Relaxed structures: P21/m MoTe2(001) on Fm-3m Cs2PbCl6(111)

2 cells of MoTe2(001) on 1 of Cs2PbCl6(111), with [1-10] along [10-1]; the film is strained by +4.9% and +0.4% in the plane and −3.8% along its normal. The learned potential PET-MAD placed the film on the substrate, for up to three pairs of terminations. DFT then relaxed up to 6 Å on each side of the interface, with the rest of the substrate held and the rest of the film rigid, and the same atoms of each slab alone.

The interface (24 Cl, 8 Cs, 8 Mo, 4 Pb and 16 Te atoms), relaxed in r2SCAN+rVV10:
60
Lattice="7.3373 0 0 -3.6687 6.3543 0 0 0 48" pbc="T T F"
Cl 1.806 1.052 6.666
Cl 5.523 1.052 6.672
Cl 3.66 4.272 6.664
Cs 0 4.238 6.752
Pb -0.001 0.006 8.103
Cl -0.002 2.07 9.601
Cl -1.884 5.326 9.598
Cl 1.88 5.327 9.597
Cs 3.668 2.123 9.675
Cs 0 0 12.664
Cl 3.669 0.041 12.692
Cl 1.87 3.157 12.692
Cl 5.468 3.157 12.692
Pb 3.669 2.118 14.161
Cl 1.87 1.079 15.63
Cl 5.468 1.079 15.63
Cl 3.669 4.195 15.63
Cs 0 4.236 15.659
Cs 3.669 2.118 18.654
Cl 0 2.159 18.683
Cl -1.799 5.275 18.683
Cl 1.799 5.275 18.683
Pb 0 4.236 20.152
Cs 0 0 21.65
Cl -1.799 3.198 21.621
Cl 1.799 3.198 21.621
Cl 0 6.314 21.621
Cs -0.007 4.216 24.597
Cl 1.792 1.013 24.652
Cl 5.508 1.02 24.692
Cl 3.638 4.236 24.69
Pb 3.663 6.333 26.166
Cs 3.635 2.08 27.437
Cl 0.033 2.125 27.609
Cl -1.801 5.277 27.606
Cl 1.873 5.306 27.72
Te 0.258 0.105 30.647
Te -1.573 3.284 30.642
Te 3.963 0.13 31.235
Te 2.133 3.304 31.232
Mo 6.152 1.393 32.553
Mo 4.322 4.567 32.553
Mo 1.694 0.937 32.777
Mo -0.128 4.112 32.761
Te 3.886 2.198 34.029
Te 2.054 5.373 34.03
Te 0.254 2.225 34.677
Te -1.573 5.395 34.675
Te 4.975 0.704 37.377
Te 3.14 3.881 37.377
Te 1.268 0.687 38.015
Te -0.566 3.865 38.015
Mo 4.609 2.607 39.283
Mo 2.774 5.785 39.283
Mo 1.704 3.058 39.486
Mo -0.131 6.236 39.486
Te -0.471 1.795 40.805
Te -2.306 4.972 40.805
Te 3.168 1.789 41.398
Te 1.334 4.966 41.398

The strained slab of P21/m MoTe2(001) alone (8 Mo and 16 Te atoms), relaxed in r2SCAN+rVV10:
24
Lattice="7.3373 0 0 -3.6687 6.3543 0 0 0 24" pbc="T T F"
Te 0.25 0.072 6.582
Te -1.585 3.248 6.577
Te 3.952 0.094 7.17
Te 2.12 3.272 7.167
Mo 6.138 1.357 8.486
Mo 4.309 4.529 8.486
Mo 1.686 0.906 8.706
Mo -0.143 4.076 8.703
Te 3.875 2.163 9.974
Te 2.041 5.337 9.974
Te 0.241 2.187 10.612
Te -1.589 5.364 10.609
Te 5 0.692 13.341
Te 3.165 3.869 13.341
Te 1.294 0.675 13.98
Te -0.541 3.853 13.98
Mo 4.634 2.595 15.248
Mo 2.799 5.772 15.248
Mo 1.729 3.046 15.451
Mo -0.106 6.223 15.451
Te -0.446 1.783 16.77
Te -2.281 4.96 16.77
Te 3.193 1.777 17.362
Te 1.359 4.954 17.362

The interface (24 Cl, 8 Cs, 8 Mo, 4 Pb and 16 Te atoms), relaxed in r2SCAN+rVV10:
60
Lattice="7.3373 0 0 -3.6687 6.3543 0 0 0 48" pbc="T T F"
Cl 1.806 1.052 6.669
Cl 5.523 1.052 6.675
Cl 3.66 4.272 6.667
Cs 0 4.238 6.756
Pb -0.001 0.006 8.107
Cl -0.002 2.07 9.605
Cl -1.884 5.326 9.601
Cl 1.88 5.327 9.601
Cs 3.668 2.123 9.679
Cs 0 0 12.667
Cl 3.669 0.041 12.696
Cl 1.87 3.157 12.696
Cl 5.468 3.157 12.696
Pb 3.669 2.118 14.165
Cl 1.87 1.079 15.634
Cl 5.468 1.079 15.634
Cl 3.669 4.195 15.634
Cs 0 4.236 15.662
Cs 3.669 2.118 18.658
Cl 0 2.159 18.687
Cl -1.799 5.275 18.687
Cl 1.799 5.275 18.687
Pb 0 4.236 20.156
Cl -1.799 3.198 21.625
Cl 1.799 3.198 21.625
Cl 0 6.314 21.625
Cs 0 0 21.653
Cs 0.029 4.253 24.6
Cl 1.837 1.067 24.682
Cl 5.553 1.055 24.679
Cl 3.687 4.288 24.679
Pb 0.031 0.022 26.173
Cs 3.745 2.166 27.42
Cl 0.03 2.151 27.636
Cl -1.793 5.311 27.634
Cl 1.901 5.337 27.703
Te 1.774 1.038 30.633
Te -0.067 4.211 30.607
Te 5.395 1.01 31.208
Te 3.564 4.182 31.212
Mo 1.369 2.936 32.529
Mo -0.452 6.091 32.53
Mo 0.321 0.201 32.74
Mo -1.509 3.384 32.748
Te 3.64 2.121 34.007
Te 1.808 5.3 34.013
Te -0.067 2.093 34.651
Te -1.905 5.271 34.651
Te 4.398 0.447 37.369
Te 2.564 3.624 37.369
Te 0.773 0.466 37.997
Te -1.061 3.643 37.997
Mo 2.944 1.721 39.275
Mo 1.11 4.898 39.275
Mo 5.849 1.268 39.474
Mo 4.014 4.445 39.474
Te 0.682 2.525 40.788
Te -1.152 5.702 40.788
Te 4.382 2.543 41.39
Te 2.548 5.72 41.39

The strained slab of P21/m MoTe2(001) alone (8 Mo and 16 Te atoms), relaxed in r2SCAN+rVV10:
24
Lattice="7.3373 0 0 -3.6687 6.3543 0 0 0 24" pbc="T T F"
Te 1.821 1.077 6.587
Te -0.012 4.256 6.586
Te 5.452 1.058 7.175
Te 3.62 4.235 7.176
Mo 1.433 2.974 8.492
Mo -0.403 6.152 8.494
Mo 0.387 0.239 8.712
Mo -1.446 3.416 8.711
Te 3.705 2.158 9.984
Te 1.868 5.335 9.983
Te -0.003 2.135 10.617
Te -1.839 5.31 10.617
Te 4.399 0.447 13.358
Te 2.565 3.624 13.358
Te 0.774 0.466 13.986
Te -1.06 3.643 13.986
Mo 2.945 1.721 15.264
Mo 1.111 4.898 15.264
Mo 5.849 1.268 15.463
Mo 4.015 4.445 15.463
Te 0.683 2.525 16.777
Te -1.152 5.702 16.777
Te 4.383 2.543 17.379
Te 2.549 5.72 17.379
